Relaxed structures: LaInO3/YInO3 on BaSn0.5Ti0.5O3(001)

Each layer is strained to the substrate's lattice, and an alloy is one ordered cell. In a superlattice, the layers' middles were held while the interfaces relaxed.

A superlattice of the two layers (In24La11O72Y13), relaxed in r2SCAN:
120
Lattice="5.745 0 0 0 5.745 0 0 0 48.9481" pbc="T T T"
O 3.961 1.101 0.521
O 4.658 3.972 0.518
O 0.62 0.225 2.095
La 5.676 2.601 2.119
O 2.252 3.097 2.094
La 2.941 5.474 2.118
O 4.01 1.137 3.711
O 4.607 4.01 3.711
In 2.874 2.869 4.205
In 5.743 5.742 4.205
O 1.143 1.723 4.708
O 1.728 4.595 4.708
La 2.795 0.263 6.304
O 3.501 2.647 6.306
La 0.077 3.135 6.304
O 5.116 5.519 6.306
O 1.146 1.723 7.893
O 1.727 4.596 7.893
In 0 0 8.404
In 2.873 2.873 8.404
O 4.018 1.149 8.915
O 4.599 4.022 8.915
O 0.63 0.225 10.506
La 5.666 2.608 10.506
O 2.242 3.097 10.506
La 2.951 5.481 10.506
O 4.018 1.149 12.096
O 4.599 4.022 12.096
In 0 0 12.607
In 2.873 2.873 12.607
O 1.146 1.723 13.118
O 1.727 4.596 13.118
La 2.794 0.264 14.708
O 3.503 2.648 14.708
La 0.079 3.137 14.708
O 5.115 5.52 14.708
O 1.141 1.727 16.308
O 1.724 4.592 16.291
In 2.873 2.875 16.809
In 0 5.741 16.807
O 4.011 1.142 17.303
O 4.601 4.018 17.312
O 0.638 0.217 18.906
La 5.675 2.596 18.885
O 2.254 3.108 18.92
La 2.952 5.49 18.913
O 4.046 1.161 20.452
O 4.663 3.989 20.513
In 0.001 0.005 21.02
In 2.898 2.888 21.012
O 1.208 1.684 21.531
O 1.793 4.651 21.557
Y 2.755 0.336 23.029
O 3.552 2.495 23.059
La 0.079 3.152 23.052
O 4.95 5.495 23.07
O 1.213 1.687 24.505
O 1.882 4.703 24.561
In 2.902 2.869 25.102
In 0.031 5.739 25.102
O 4.738 3.928 25.596
O 4.067 1.152 25.765
O 0.805 0.402 27.109
Y 5.659 2.547 27.127
O 2.048 3.288 27.065
Y 2.945 5.428 27.064
O 4.568 3.988 28.449
O 3.82 1.019 28.623
In 2.816 2.879 29.072
In 5.7 5.743 29.074
O 0.942 1.864 29.553
O 1.713 4.65 29.678
Y 2.809 0.317 31.042
O 3.647 2.48 31.054
Y 0.063 3.21 31.088
O 4.919 5.334 31.07
O 1.067 1.805 32.498
O 1.805 4.677 32.498
In 0 0 33.049
In 2.873 2.873 33.049
O 3.94 1.068 33.6
O 4.678 3.94 33.6
O 0.807 0.405 35.036
Y 5.674 2.545 35.036
O 2.065 3.278 35.036
Y 2.943 5.418 35.036
O 3.94 1.068 36.473
O 4.678 3.94 36.473
In 0 0 37.024
In 2.873 2.873 37.024
O 1.067 1.805 37.575
O 1.805 4.677 37.575
Y 2.802 0.327 39.011
O 3.68 2.467 39.011
Y 0.071 3.2 39.011
O 4.938 5.34 39.011
O 1.067 1.804 40.448
O 1.808 4.678 40.45
In 2.87 2.871 40.999
In 0.002 5.744 40.999
O 3.939 1.064 41.54
O 4.681 3.934 41.535
O 0.809 0.406 42.99
Y 5.668 2.546 42.98
O 2.06 3.279 42.988
Y 2.948 5.418 42.978
O 3.942 1.076 44.406
O 4.662 3.953 44.396
In 5.736 0 44.975
In 2.874 2.873 44.975
O 1.078 1.793 45.549
O 1.782 4.661 45.555
Y 2.778 0.332 46.977
O 3.694 2.466 46.952
Y 0.093 3.205 46.98
O 4.92 5.337 46.953
O 1.12 1.763 48.404
O 1.754 4.638 48.406
In 5.725 0.017 48.94
In 2.892 2.889 48.94
